Relaxed point defects in BaSiO3 (R-3m)

Each is one defect in a periodic cell, named by the atoms that it adds and removes. Nearby atoms may have rearranged, and its site needn't be the most stable one. Unless it was free, the lattice is the bulk crystal's, which may come from another functional.

One interstitial Fe atom (Ba18FeO54Si18, charge -2, atomic moments summing to 1.9 μB), loosely relaxed in r2SCAN:
91
Lattice="-2.7759 -8.0134 6.6555 -8.3278 1.6027 6.6555 -8.3278 -1.6027 -6.6555" pbc="T T T"
O -9.972 -2.546 -4.447
Si -11.092 -3.242 -3.275
Ba -8.346 -1.633 -2.413
O -6.745 -3.895 -2.179
O -5.584 -1.851 -2.19
O -11.07 -1.842 -2.168
O -9.943 -3.91 -2.103
Si -11.092 -3.186 -0.882
Si -5.625 -3.198 -0.919
O -14.591 -2.004 -0.358
O -7.038 -2.437 -0.075
O -8.388 -0.097 -0.078
Ba -5.617 -0.038 -0.064
O -12.486 -7.212 0.028
O -9.742 -7.221 0.041
O -11.124 -4.843 0.029
Ba -8.363 -4.826 0.04
O -5.627 -4.838 0.006
O -9.685 -2.441 -0.008
O -12.251 -2.366 0.123
O -4.445 -2.433 0.092
Ba -0.079 -0.076 0.072
Si -11.127 -6.424 0.938
Si -8.337 -1.631 0.911
Si -13.681 -1.487 0.935
Si -2.937 -1.581 0.992
O -8.306 -2.983 2.129
O -13.844 -2.929 2.124
O -15.005 -0.916 2.111
O -9.5 -0.916 2.115
O -7.161 -0.938 2.078
O -11.132 -7.784 2.178
O -15.508 -5.761 2.223
O -12.307 -5.747 2.195
O -9.955 -5.747 2.187
O -6.758 -5.735 2.196
O -12.643 -0.894 2.214
O -4.002 -0.918 2.164
O -2.875 -2.97 2.259
Ba -13.861 -8.007 2.387
Ba -8.339 -7.992 2.433
Ba -11.088 -3.228 2.406
Ba -5.586 -3.238 2.401
Ba -16.625 -3.19 2.515
Si -11.122 -6.424 3.341
Si -13.88 -1.606 3.322
Si -8.368 -1.63 3.317
Si -16.678 -6.386 3.399
Si -5.587 -6.427 3.361
Ba -5.387 0.093 4.032
Ba -13.892 -4.807 4.285
Ba -8.361 -4.774 4.276
Ba -2.811 -4.828 4.305
O -9.562 -2.32 4.281
Ba -11.079 -0.041 4.266
O -6.989 -2.194 4.382
O -8.168 -0.155 4.378
O -15.455 -7.061 4.506
O -12.304 -7.112 4.497
O -9.951 -7.124 4.477
O -6.773 -7.111 4.493
O -4.415 -7.109 4.529
O -11.125 -5.091 4.522
O -5.591 -5.074 4.537
O -12.736 -2.283 4.51
O -16.676 -5.055 4.569
O -3.966 -2.24 4.564
Si -11.121 -6.484 5.737
Si -7.588 -1.181 5.657
Si -5.623 -6.451 5.765
Si -16.644 -6.411 5.79
O -8.482 -3.782 6.574
Ba -11.232 -3.286 6.598
O -10.287 -0.649 6.565
Ba -13.83 -7.988 6.652
O -5.641 -7.927 6.718
O -6.912 -5.725 6.728
O -15.268 -5.554 6.671
O -12.579 -5.63 6.662
Ba -5.641 -3.236 6.725
O -16.494 -7.812 6.797
O -9.9 -5.848 6.756
Fe -8.933 -1.951 6.92
Si -13.933 -4.819 7.609
Si -8.348 -4.948 7.667
O -13.914 -6.171 8.841
O -8.339 -6.212 8.827
O -12.739 -4.139 8.846
O -9.547 -4.207 8.93
Ba -11.146 -6.419 9.058
O -9.473 -5.524 11.23

One interstitial Fe atom (Ba18FeO54Si18, charge -4), loosely relaxed in r2SCAN:
91
Lattice="-2.7759 -8.0134 6.6555 -8.3278 1.6027 6.6555 -8.3278 -1.6027 -6.6555" pbc="T T T"
O -9.965 -2.507 -4.416
Si -11.101 -3.211 -3.295
Ba -8.336 -1.625 -2.448
O -6.699 -3.826 -2.216
O -11.08 -1.822 -2.163
O -5.535 -1.792 -2.231
O -9.954 -3.894 -2.125
Si -5.595 -3.029 -0.954
Si -11.089 -3.168 -0.907
O -14.737 -2.253 -0.305
O -9.964 -7.259 -0.058
O -9.691 -2.419 -0.055
O -7.018 -2.292 -0.144
O -8.263 -0.138 -0.141
O -11.131 -4.813 0.003
Ba -8.295 -4.847 0.005
O -5.58 -4.343 0.022
O -4.29 -2.218 0.003
O -13.883 -0.022 -0.008
O -12.548 -7.193 0.085
Ba -13.957 -4.829 0.145
O -12.293 -2.33 0.05
Ba -0.093 -0.113 0.104
Si -8.302 -1.597 0.824
Si -11.146 -6.442 0.923
Si -13.737 -1.532 0.878
Si -2.932 -1.508 0.972
O -8.274 -2.968 2.019
O -9.472 -0.883 2.018
O -9.928 -5.766 2.124
O -13.822 -2.925 2.104
O -15.015 -0.924 2.102
O -12.657 -0.868 2.135
O -7.136 -0.925 2.098
O -11.124 -7.787 2.179
O -12.288 -5.729 2.186
O -2.874 -2.934 2.216
O -3.999 -0.874 2.203
O -15.456 -5.751 2.279
O -6.742 -5.718 2.313
O -4.367 -5.726 2.338
Ba -11.119 -3.248 2.322
Ba -8.336 -8.007 2.407
Ba -5.555 -3.199 2.385
Ba -13.858 -7.961 2.468
Ba -16.587 -3.203 2.562
Si -8.378 -1.641 3.212
Si -11.113 -6.402 3.318
Si -13.844 -1.603 3.283
Si -16.646 -6.378 3.362
Si -5.568 -6.416 3.484
O -9.605 -2.338 4.098
Ba -5.429 0.071 4.136
Ba -2.801 -4.791 4.289
Ba -8.35 -4.748 4.281
Ba -11.055 -0.05 4.279
O -9.883 -7.123 4.437
O -7.075 -2.261 4.367
O -12.67 -2.232 4.422
O -8.235 -0.2 4.385
O -15.498 -7.089 4.51
O -12.25 -7.112 4.461
O -16.755 -5.077 4.521
O -11.046 -5.07 4.45
O -3.971 -2.232 4.535
O -6.75 -7.096 4.584
O -4.389 -7.092 4.622
O -5.577 -5.048 4.609
Ba -13.886 -4.787 4.658
Si -7.782 -1.316 5.608
Si -16.81 -6.491 5.745
Si -10.95 -6.538 5.716
Si -5.576 -6.411 5.854
Ba -11.207 -3.257 6.538
Ba -8.316 -8.017 6.635
O -9.582 -5.813 6.646
O -8.283 -3.705 6.622
O -10.154 -0.538 6.617
Ba -13.844 -7.867 6.67
O -12.046 -5.858 6.709
O -5.606 -7.883 6.795
O -15.753 -5.755 6.751
O -6.862 -5.717 6.797
Fe -8.986 -1.986 7.014
Si -8.323 -4.988 7.622
Si -13.881 -4.805 7.788
O -9.522 -4.226 8.849
O -8.3 -6.219 8.861
O -13.878 -6.185 8.988
Ba -11.089 -6.415 9.06
O -9.54 -5.549 11.162

One interstitial Fe atom (Ba18FeO54Si18, charge -3, atomic moments summing to 2.7 μB), loosely relaxed in r2SCAN:
91
Lattice="-2.7759 -8.0134 6.6555 -8.3278 1.6027 6.6555 -8.3278 -1.6027 -6.6555" pbc="T T T"
O -9.958 -2.518 -4.439
Si -11.083 -3.223 -3.298
Ba -8.343 -1.63 -2.454
O -6.796 -3.866 -2.32
O -9.916 -3.899 -2.155
O -11.056 -1.828 -2.162
O -5.591 -1.817 -2.225
Si -5.62 -3.032 -0.955
Si -11.068 -3.163 -0.902
O -14.662 -2.237 -0.276
O -7.037 -2.291 -0.153
O -8.243 -0.161 -0.148
O -9.857 -7.248 -0.007
O -11.097 -4.809 0.025
Ba -8.33 -4.769 -0.04
O -5.728 -4.348 -0.019
O -9.685 -2.423 -0.035
O -4.324 -2.249 0.023
Ba -5.544 -0.001 0
O -12.492 -7.189 0.074
Ba -13.869 -4.853 0.106
O -12.26 -2.339 0.076
Ba -0.094 -0.041 0.072
Si -8.273 -1.587 0.837
Si -11.104 -6.431 0.945
Si -13.692 -1.509 0.9
Si -2.955 -1.523 0.96
O -13.821 -2.949 2.096
O -8.263 -2.948 2.067
O -15.025 -0.948 2.061
O -9.447 -0.875 2.056
O -7.102 -0.91 2.082
O -11.105 -7.771 2.182
O -12.27 -5.713 2.193
O -9.916 -5.748 2.156
O -2.852 -2.949 2.215
O -12.662 -0.883 2.167
O -3.991 -0.897 2.213
O -15.415 -5.721 2.312
O -6.777 -5.743 2.281
Ba -16.687 -3.25 2.306
Ba -13.836 -7.966 2.446
Ba -11.085 -3.219 2.378
Ba -5.552 -3.238 2.386
Ba -8.396 -8.044 2.478
O -4.304 -5.692 2.513
Si -8.307 -1.592 3.227
Si -11.106 -6.388 3.338
Si -13.902 -1.646 3.282
Si -5.534 -6.396 3.442
Si -16.613 -6.344 3.394
Ba -5.37 0.105 4.129
O -9.541 -2.286 4.185
Ba -8.34 -4.761 4.301
Ba -11.103 -0.038 4.269
O -12.238 -7.125 4.445
Ba -2.777 -4.79 4.354
O -7.005 -2.197 4.369
O -8.155 -0.134 4.353
O -9.871 -7.113 4.467
O -11.044 -5.072 4.492
Ba -13.849 -4.759 4.498
O -12.733 -2.237 4.458
O -6.76 -7.091 4.564
O -4.416 -7.128 4.64
O -15.455 -7.035 4.575
O -5.604 -5.055 4.636
O -16.683 -5.029 4.56
O -3.941 -2.235 4.555
Si -7.682 -1.21 5.616
Si -10.948 -6.547 5.729
Si -16.746 -6.457 5.789
Si -5.602 -6.428 5.83
Fe -9.397 -2.223 6.209
Ba -13.772 -7.948 6.631
O -10.17 -0.515 6.608
O -16.601 -7.984 6.679
O -12.067 -5.973 6.726
O -9.584 -5.781 6.684
O -8.214 -3.661 6.676
O -5.625 -7.886 6.799
O -6.857 -5.707 6.81
O -15.665 -5.704 6.859
Ba -11.585 -3.469 6.873
Si -8.32 -4.975 7.631
Si -14.228 -4.994 7.661
O -13.943 -6.197 8.945
O -8.279 -6.176 8.892
O -9.484 -4.176 8.884
Ba -11.103 -6.368 9.072
O -9.486 -5.501 11.197

One interstitial Fe atom (Ba18FeO54Si18, charge -1, atomic moments summing to 1 μB), loosely relaxed in r2SCAN:
91
Lattice="-2.7759 -8.0134 6.6555 -8.3278 1.6027 6.6555 -8.3278 -1.6027 -6.6555" pbc="T T T"
Ba -8.385 -1.589 -6.584
O -9.965 -2.505 -4.423
Si -11.089 -3.233 -3.282
Ba -8.338 -1.626 -2.414
O -6.747 -3.899 -2.174
O -5.575 -1.857 -2.191
O -9.93 -3.915 -2.132
O -11.074 -1.851 -2.145
Si -11.089 -3.192 -0.894
Si -5.598 -3.19 -0.928
O -14.792 -2.148 -0.208
O -7.005 -2.42 -0.069
O -8.363 -0.069 -0.059
O -12.458 -7.187 0.034
O -9.722 -7.216 0.039
O -5.628 -4.852 0.03
O -11.106 -4.824 0.028
Ba -8.349 -4.819 0.013
O -9.694 -2.432 -0.014
Ba -5.61 -0.03 -0.04
Ba -13.898 -4.863 0.071
O -12.336 -2.374 0.073
O -4.366 -2.435 0.069
Si -8.327 -1.627 0.885
Si -13.719 -1.516 0.947
Si -11.106 -6.413 0.956
Si -2.907 -1.506 0.991
O -13.86 -2.95 2.138
O -8.289 -2.985 2.097
O -15.029 -0.934 2.123
O -9.493 -0.919 2.101
O -7.152 -0.941 2.098
O -11.118 -7.776 2.187
O -15.478 -5.757 2.243
O -12.294 -5.734 2.2
O -9.945 -5.739 2.188
O -6.762 -5.75 2.211
O -2.833 -2.948 2.216
O -12.663 -0.913 2.204
O -4.002 -0.909 2.192
Ba -13.857 -7.993 2.424
Ba -8.346 -8.009 2.433
Ba -16.687 -3.241 2.423
Ba -11.102 -3.234 2.399
Ba -5.566 -3.229 2.401
Si -13.899 -1.625 3.329
Si -8.354 -1.639 3.255
Si -16.665 -6.387 3.385
Si -11.116 -6.415 3.351
Si -5.591 -6.438 3.386
Ba -5.376 0.097 4.132
O -9.528 -2.345 4.235
Ba -13.883 -4.803 4.299
Ba -8.37 -4.786 4.287
Ba -2.808 -4.828 4.314
Ba -11.097 -0.064 4.274
O -6.98 -2.209 4.402
O -8.168 -0.15 4.377
O -15.462 -7.06 4.529
O -12.294 -7.105 4.508
O -9.938 -7.111 4.485
O -6.778 -7.122 4.512
O -11.122 -5.08 4.539
O -16.673 -5.048 4.547
O -12.736 -2.295 4.52
O -3.953 -2.265 4.548
O -4.423 -7.122 4.559
O -5.598 -5.082 4.558
Si -7.68 -1.228 5.582
Si -11.104 -6.467 5.735
Si -5.638 -6.453 5.778
Si -16.647 -6.414 5.778
Fe -9.305 -2.076 6.407
O -8.283 -3.707 6.59
O -10.128 -0.43 6.593
Ba -13.834 -7.998 6.66
O -16.552 -7.902 6.738
O -9.859 -5.778 6.742
O -6.906 -5.722 6.747
O -15.288 -5.591 6.694
O -12.577 -5.63 6.688
O -5.658 -7.89 6.766
Ba -11.298 -3.333 6.797
Si -8.314 -4.931 7.648
Si -13.964 -4.844 7.636
O -8.329 -6.199 8.847
O -13.918 -6.186 8.861
O -12.746 -4.152 8.887
O -9.521 -4.181 8.894
Ba -11.128 -6.42 9.06
O -9.486 -5.504 11.212

One interstitial Fe atom (Ba18FeO54Si18, charge +1, atomic moments summing to 2.9 μB), loosely relaxed in r2SCAN:
91
Lattice="-2.7759 -8.0134 6.6555 -8.3278 1.6027 6.6555 -8.3278 -1.6027 -6.6555" pbc="T T T"
O -9.954 -2.533 -4.463
Si -11.082 -3.238 -3.293
Ba -8.335 -1.609 -2.413
O -6.755 -3.899 -2.178
O -11.058 -1.853 -2.155
O -5.575 -1.859 -2.167
O -9.918 -3.914 -2.143
Si -11.087 -3.193 -0.904
Si -5.606 -3.191 -0.924
O -14.886 -2.195 -0.11
O -12.485 -7.205 0.041
O -9.728 -7.216 0.037
O -11.109 -4.817 0.031
Ba -8.356 -4.818 0.014
O -5.642 -4.843 0.032
O -9.7 -2.421 -0.005
O -6.996 -2.419 -0.041
O -8.351 -0.052 -0.036
Ba -5.602 -0.035 -0.025
Ba -11.148 -9.555 0.09
Ba -13.844 -4.876 0.095
O -12.376 -2.37 0.053
O -4.321 -2.428 0.066
Si -8.333 -1.621 0.873
Si -11.095 -6.406 0.964
Si -13.709 -1.506 0.972
Si -2.908 -1.545 0.982
O -8.319 -2.987 2.131
O -15.02 -0.927 2.138
O -9.515 -0.915 2.124
O -7.168 -0.942 2.125
O -11.115 -7.768 2.187
O -15.494 -5.753 2.206
O -6.775 -5.752 2.209
O -12.289 -5.73 2.199
O -9.941 -5.732 2.195
O -2.815 -2.968 2.196
O -13.851 -2.945 2.151
O -12.652 -0.905 2.219
O -3.987 -0.923 2.195
Ba -13.852 -7.995 2.412
Ba -8.356 -8.015 2.434
Ba -11.117 -3.231 2.408
Ba -5.561 -3.232 2.402
Ba -16.655 -3.214 2.481
Si -8.374 -1.634 3.219
Si -13.89 -1.621 3.344
Si -16.669 -6.377 3.376
Si -11.115 -6.409 3.356
Si -5.592 -6.431 3.382
Ba -5.323 0.128 4.146
Ba -13.883 -4.814 4.293
Ba -8.353 -4.841 4.253
Ba -2.813 -4.828 4.314
O -9.519 -2.291 4.306
Ba -11.143 -0.005 4.257
O -6.968 -2.227 4.41
O -8.181 -0.118 4.409
O -12.285 -7.1 4.509
O -9.933 -7.103 4.497
O -6.778 -7.118 4.516
O -4.421 -7.118 4.548
O -15.461 -7.047 4.519
O -16.674 -5.033 4.529
O -12.731 -2.292 4.54
O -3.944 -2.264 4.541
O -11.113 -5.067 4.552
O -5.601 -5.077 4.552
Si -7.581 -1.176 5.484
Si -11.096 -6.464 5.734
Si -5.627 -6.452 5.766
Si -16.65 -6.411 5.766
Fe -9.254 -2.139 6.267
O -8.325 -3.626 6.615
O -10.077 -0.59 6.606
Ba -13.839 -7.999 6.653
O -5.634 -7.961 6.722
O -16.571 -7.939 6.715
O -9.815 -5.737 6.734
O -6.938 -5.709 6.727
O -15.303 -5.603 6.694
O -12.577 -5.645 6.693
Ba -11.409 -3.378 6.821
Si -8.339 -4.953 7.648
Si -13.998 -4.864 7.643
O -13.93 -6.186 8.86
O -8.342 -6.199 8.861
O -12.757 -4.152 8.88
O -9.526 -4.162 8.862
Ba -11.132 -6.406 9.06
O -9.486 -5.493 11.203

One interstitial Fe atom (Ba18FeO54Si18, charge +3, atomic moments summing to 2.9 μB), loosely relaxed in r2SCAN:
91
Lattice="-2.7759 -8.0134 6.6555 -8.3278 1.6027 6.6555 -8.3278 -1.6027 -6.6555" pbc="T T T"
O -9.951 -2.628 -4.511
Si -11.071 -3.187 -3.278
Ba -8.318 -1.564 -2.37
O -9.905 -3.884 -2.158
O -11.086 -1.839 -2.176
O -6.666 -3.813 -2.107
O -5.505 -1.789 -2.143
Si -11.09 -3.207 -0.919
Si -5.574 -3.143 -0.916
Ba -11.086 -9.61 0.017
O -9.727 -7.221 -0.009
Ba -13.872 -4.796 0.018
O -11.117 -4.811 -0.002
Ba -8.329 -4.807 0.047
O -5.577 -4.799 -0.022
O -15.285 -2.402 0.034
O -12.489 -2.4 -0.017
O -9.71 -2.409 -0.001
O -6.92 -2.375 0.014
O -4.133 -2.403 0.011
Ba -11.101 -0.002 0.002
O -8.315 -0.006 -0.002
O -2.78 -0.038 0.015
Si -11.109 -6.42 0.937
Si -13.833 -1.565 0.93
Si -2.863 -1.526 0.91
Si -8.316 -1.6 0.95
O -11.116 -7.798 2.147
O -12.298 -5.76 2.147
O -15.574 -5.717 2.138
O -2.717 -3.153 2.139
O -12.642 -0.866 2.143
O -9.938 -5.755 2.151
O -6.739 -5.729 2.165
O -8.308 -2.963 2.165
O -13.817 -2.902 2.171
O -3.938 -1.038 2.185
O -14.991 -0.862 2.18
O -9.489 -0.921 2.16
O -7.139 -0.917 2.188
Ba -11.081 -3.211 2.339
Ba -13.87 -8.025 2.401
Ba -8.321 -7.986 2.394
Ba -5.554 -3.239 2.406
Ba -16.338 -3.001 2.731
Si -11.11 -6.452 3.298
Si -5.549 -6.406 3.319
Si -8.325 -1.607 3.316
Si -13.779 -1.504 3.324
Si -16.64 -6.394 3.368
Ba -13.882 -4.859 4.233
Ba -8.328 -4.829 4.218
Ba -11.074 0.034 4.221
Ba -2.804 -4.825 4.337
Ba -5.544 0.003 4.262
O -11.11 -5.117 4.427
O -12.674 -2.219 4.436
O -15.471 -7.078 4.476
O -12.291 -7.138 4.468
O -9.932 -7.121 4.493
O -6.719 -7.081 4.512
O -4.37 -7.089 4.495
O -16.651 -5.032 4.485
O -5.555 -5.043 4.496
O -9.481 -2.27 4.482
O -7.136 -2.292 4.531
O -3.921 -2.292 4.474
O -8.325 -0.229 4.531
Si -11.127 -6.503 5.692
Si -16.654 -6.402 5.735
Si -5.53 -6.394 5.688
Si -8.249 -1.555 5.676
Ba -11.376 -3.387 6.129
O -16.654 -8.016 6.633
Ba -8.345 -8.016 6.614
O -12.499 -5.665 6.62
O -15.277 -5.607 6.647
O -9.681 -5.586 6.643
O -6.971 -5.595 6.67
O -4.2 -5.632 6.659
O -8.461 -3.094 6.749
O -9.73 -0.949 6.75
Si -8.313 -4.95 7.576
Si -13.907 -4.818 7.606
Fe -9.795 -2.456 7.9
O -13.892 -6.166 8.816
O -8.409 -6.127 8.841
O -12.71 -4.135 8.794
O -9.616 -4.025 8.775
Ba -11.138 -6.405 9.04
O -9.504 -5.458 11.126

One interstitial Ni atom (Ba18NiO54Si18, charge +2), loosely relaxed in r2SCAN:
91
Lattice="-2.7759 -8.0134 6.6555 -8.3278 1.6027 6.6555 -8.3278 -1.6027 -6.6555" pbc="T T T"
Ba -8.327 -1.605 -6.636
O -9.929 -2.582 -4.497
Si -11.064 -3.204 -3.303
Ba -8.327 -1.571 -2.371
O -9.906 -3.893 -2.158
O -11.088 -1.85 -2.169
O -5.509 -1.792 -2.156
O -6.664 -3.822 -2.107
Si -11.096 -3.21 -0.933
Si -5.568 -3.143 -0.919
O -9.732 -7.222 -0.012
Ba -13.872 -4.805 0.015
O -11.116 -4.817 -0.006
Ba -8.333 -4.809 0.035
O -5.583 -4.813 -0.016
O -15.279 -2.409 0.035
O -12.494 -2.405 -0.014
O -9.714 -2.413 0.004
O -6.932 -2.377 0.011
O -4.169 -2.411 0.005
O -13.885 -0.007 -0.022
Ba -11.104 -0.006 -0.002
O -8.32 -0.011 -0.003
O -2.782 -0.044 0.009
Si -11.11 -6.42 0.93
Si -13.841 -1.577 0.933
Si -8.317 -1.602 0.947
Si -2.845 -1.575 0.938
O -12.292 -5.752 2.148
O -2.748 -3.055 2.109
O -12.647 -0.876 2.144
O -11.112 -7.789 2.15
O -9.937 -5.751 2.153
O -15.53 -5.71 2.157
O -6.744 -5.731 2.17
O -8.308 -2.965 2.162
O -13.821 -2.913 2.175
O -3.942 -0.998 2.18
O -14.994 -0.877 2.181
O -9.491 -0.921 2.16
O -7.14 -0.919 2.187
Ba -13.88 -8.025 2.396
Ba -8.322 -7.994 2.388
Ba -11.083 -3.209 2.353
Ba -5.544 -3.229 2.406
Ba -16.371 -3.032 2.718
Si -16.644 -6.383 3.348
Si -11.112 -6.44 3.305
Si -5.552 -6.406 3.323
Si -8.325 -1.609 3.316
Si -13.783 -1.522 3.329
Ba -13.875 -4.852 4.248
Ba -8.328 -4.819 4.236
Ba -11.075 0.02 4.239
Ba -2.794 -4.816 4.28
Ba -5.542 0.002 4.255
O -11.111 -5.099 4.442
O -15.477 -7.078 4.481
O -12.288 -7.125 4.477
O -9.928 -7.113 4.486
O -6.721 -7.084 4.51
O -4.375 -7.092 4.496
O -16.653 -5.033 4.491
O -5.556 -5.047 4.497
O -9.482 -2.276 4.477
O -7.135 -2.292 4.525
O -3.923 -2.293 4.473
O -12.672 -2.236 4.451
O -8.32 -0.237 4.524
Si -11.11 -6.484 5.701
Si -16.66 -6.407 5.724
Si -5.537 -6.401 5.699
Si -8.259 -1.572 5.683
Ba -11.343 -3.361 6.231
Ba -8.336 -8.012 6.635
O -12.512 -5.658 6.628
O -9.716 -5.612 6.634
O -15.284 -5.613 6.654
O -6.981 -5.588 6.665
O -4.194 -5.631 6.657
O -8.431 -3.138 6.724
O -9.721 -0.921 6.723
Si -8.342 -4.891 7.588
Si -13.912 -4.82 7.604
Ni -9.732 -2.411 7.863
O -13.896 -6.168 8.821
O -8.389 -6.127 8.832
O -12.717 -4.138 8.799
O -9.573 -4.059 8.757
Ba -11.122 -6.396 9.039
O -9.504 -5.459 11.125

One interstitial Ni atom (Ba18NiO54Si18, charge +4, atomic moments summing to 1.8 μB), loosely relaxed in r2SCAN:
91
Lattice="-2.7759 -8.0134 6.6555 -8.3278 1.6027 6.6555 -8.3278 -1.6027 -6.6555" pbc="T T T"
Ba -8.321 -1.608 -6.633
O -9.932 -2.592 -4.501
Si -11.062 -3.205 -3.298
Ba -8.327 -1.568 -2.374
O -9.905 -3.896 -2.159
O -11.087 -1.855 -2.169
O -5.515 -1.805 -2.151
O -6.671 -3.815 -2.119
Si -11.096 -3.212 -0.927
Si -5.569 -3.147 -0.906
O -9.731 -7.221 -0.005
Ba -13.876 -4.798 0.021
O -11.115 -4.819 -0.004
Ba -8.337 -4.803 0.033
O -5.58 -4.818 -0.009
O -15.28 -2.409 0.033
O -12.49 -2.405 -0.015
O -9.71 -2.411 0.002
O -6.929 -2.378 0.01
O -4.164 -2.41 0.003
O -13.883 -0.005 -0.016
Ba -11.104 -0.012 -0.013
O -8.321 -0.009 -0.003
O -2.785 -0.043 0.004
Si -11.102 -6.415 0.919
Si -13.834 -1.578 0.921
Si -8.32 -1.603 0.93
Si -2.854 -1.569 0.935
O -11.112 -7.781 2.148
O -12.284 -5.757 2.145
O -2.749 -3.074 2.098
O -12.644 -0.874 2.148
O -15.541 -5.707 2.155
O -9.936 -5.748 2.153
O -6.727 -5.735 2.173
O -8.303 -2.956 2.162
O -13.813 -2.909 2.174
O -3.94 -1.009 2.184
O -14.985 -0.875 2.179
O -9.483 -0.92 2.158
O -7.145 -0.919 2.184
Ba -11.087 -3.209 2.34
Ba -13.889 -8.032 2.4
Ba -8.338 -8.003 2.394
Ba -5.554 -3.214 2.407
Ba -16.357 -3.014 2.717
Si -11.107 -6.438 3.306
Si -5.557 -6.411 3.328
Si -8.324 -1.608 3.316
Si -13.781 -1.527 3.326
Si -16.639 -6.382 3.356
Ba -13.876 -4.85 4.242
Ba -8.34 -4.815 4.232
Ba -11.071 0.013 4.24
Ba -2.78 -4.809 4.3
Ba -5.535 0.003 4.262
O -11.114 -5.1 4.44
O -15.481 -7.074 4.488
O -12.283 -7.119 4.473
O -9.935 -7.112 4.487
O -6.723 -7.082 4.507
O -4.387 -7.09 4.492
O -5.564 -5.061 4.492
O -16.658 -5.032 4.494
O -9.483 -2.274 4.474
O -7.143 -2.293 4.522
O -3.922 -2.299 4.473
O -12.676 -2.234 4.457
O -8.327 -0.24 4.521
Si -11.11 -6.483 5.71
Si -16.665 -6.409 5.735
Si -5.542 -6.405 5.72
Si -8.252 -1.567 5.688
Ba -11.338 -3.359 6.219
Ba -8.341 -8.013 6.638
O -12.513 -5.653 6.633
O -9.716 -5.605 6.637
O -15.283 -5.612 6.664
O -6.978 -5.594 6.659
O -4.198 -5.632 6.655
O -8.436 -3.133 6.722
O -9.712 -0.933 6.727
Si -8.336 -4.898 7.581
Si -13.912 -4.821 7.578
Ni -9.719 -2.408 7.878
O -9.58 -4.049 8.749
O -13.887 -6.158 8.822
O -8.399 -6.116 8.835
O -12.723 -4.146 8.803
Ba -11.116 -6.413 9.043
O -9.506 -5.456 11.126

One interstitial Ni atom (Ba18NiO54Si18), loosely relaxed in r2SCAN:
91
Lattice="-2.7759 -8.0134 6.6555 -8.3278 1.6027 6.6555 -8.3278 -1.6027 -6.6555" pbc="T T T"
O -9.912 -2.574 -4.552
Ba -8.317 -1.604 -2.398
O -9.895 -3.927 -2.193
O -11.05 -1.87 -2.244
O -6.747 -3.886 -2.074
O -5.551 -1.87 -2.14
Si -11.006 -3.282 -0.992
Si -5.547 -3.193 -0.859
Ni -13.887 -2.522 -0.193
O -9.555 -2.428 -0.08
Ba -11.053 -0.035 -0.084
O -9.704 -7.169 -0.001
O -11.05 -4.927 -0.042
Ba -8.29 -4.792 0.03
O -12.079 -2.549 0.038
O -6.89 -2.407 0.045
O -4.21 -2.414 0.042
O -8.326 -0.007 -0.02
Ba -5.558 -0.018 -0.016
O -2.787 -0.033 -0.027
O -5.54 -4.806 0.05
Si -11.033 -6.418 0.927
Si -2.795 -1.66 0.904
Si -8.315 -1.641 0.907
Si -13.872 -0.99 1.147
O -12.271 -5.751 2.147
O -9.519 -0.965 2.111
O -7.162 -0.932 2.135
O -3.942 -0.939 2.129
O -11.072 -7.764 2.15
O -15.493 -5.759 2.169
O -9.919 -5.712 2.191
O -6.72 -5.717 2.194
O -8.319 -2.984 2.161
O -2.785 -2.991 2.16
O -15.088 -0.813 2.239
O -12.665 -0.819 2.248
Ba -13.851 -8.048 2.379
Ba -16.637 -3.233 2.388
Ba -11.13 -3.226 2.385
Ba -5.551 -3.226 2.437
O -13.882 -2.996 2.385
Ba -8.325 -7.864 2.519
Si -16.659 -6.418 3.341
Si -11.113 -6.409 3.328
Si -5.541 -6.418 3.333
Si -8.341 -1.619 3.29
Si -2.762 -1.62 3.287
Si -13.88 -1.697 3.447
Ba -5.549 0.036 4.024
Ba -13.871 -4.823 4.291
Ba -8.334 -4.801 4.284
Ba -2.775 -4.826 4.256
Ba -11.115 -0.011 4.256
O -8.385 -0.269 4.422
O -15.486 -7.086 4.519
O -12.283 -7.107 4.475
O -9.935 -7.094 4.501
O -6.725 -7.111 4.494
O -4.375 -7.124 4.479
O -11.114 -5.069 4.504
O -5.545 -5.084 4.517
O -16.653 -5.035 4.489
O -9.543 -2.327 4.461
O -7.186 -2.301 4.478
O -3.927 -2.301 4.47
O -12.684 -2.284 4.58
Si -5.555 -6.476 5.722
Si -11.101 -6.426 5.726
Si -16.649 -6.297 5.735
Si -8.447 -1.669 5.665
O -15.231 -5.528 6.64
O -8.406 -3.364 6.619
O -9.878 -0.85 6.573
Ba -8.369 1.553 6.58
O -9.754 -5.664 6.681
O -6.951 -5.682 6.667
O -4.174 -5.699 6.661
O -12.494 -5.635 6.662
Ba -5.559 -3.453 6.749
Ba -11.144 -3.246 6.683
O -7.364 -0.969 6.704
O -16.632 -7.663 6.83
Si -13.888 -4.809 7.598
Si -8.39 -4.838 7.591
O -13.897 -6.165 8.808
O -8.345 -6.176 8.81
O -9.522 -4.153 8.848
O -12.698 -4.144 8.833
Ba -11.139 -6.431 9.032
O -9.491 -5.488 11.186
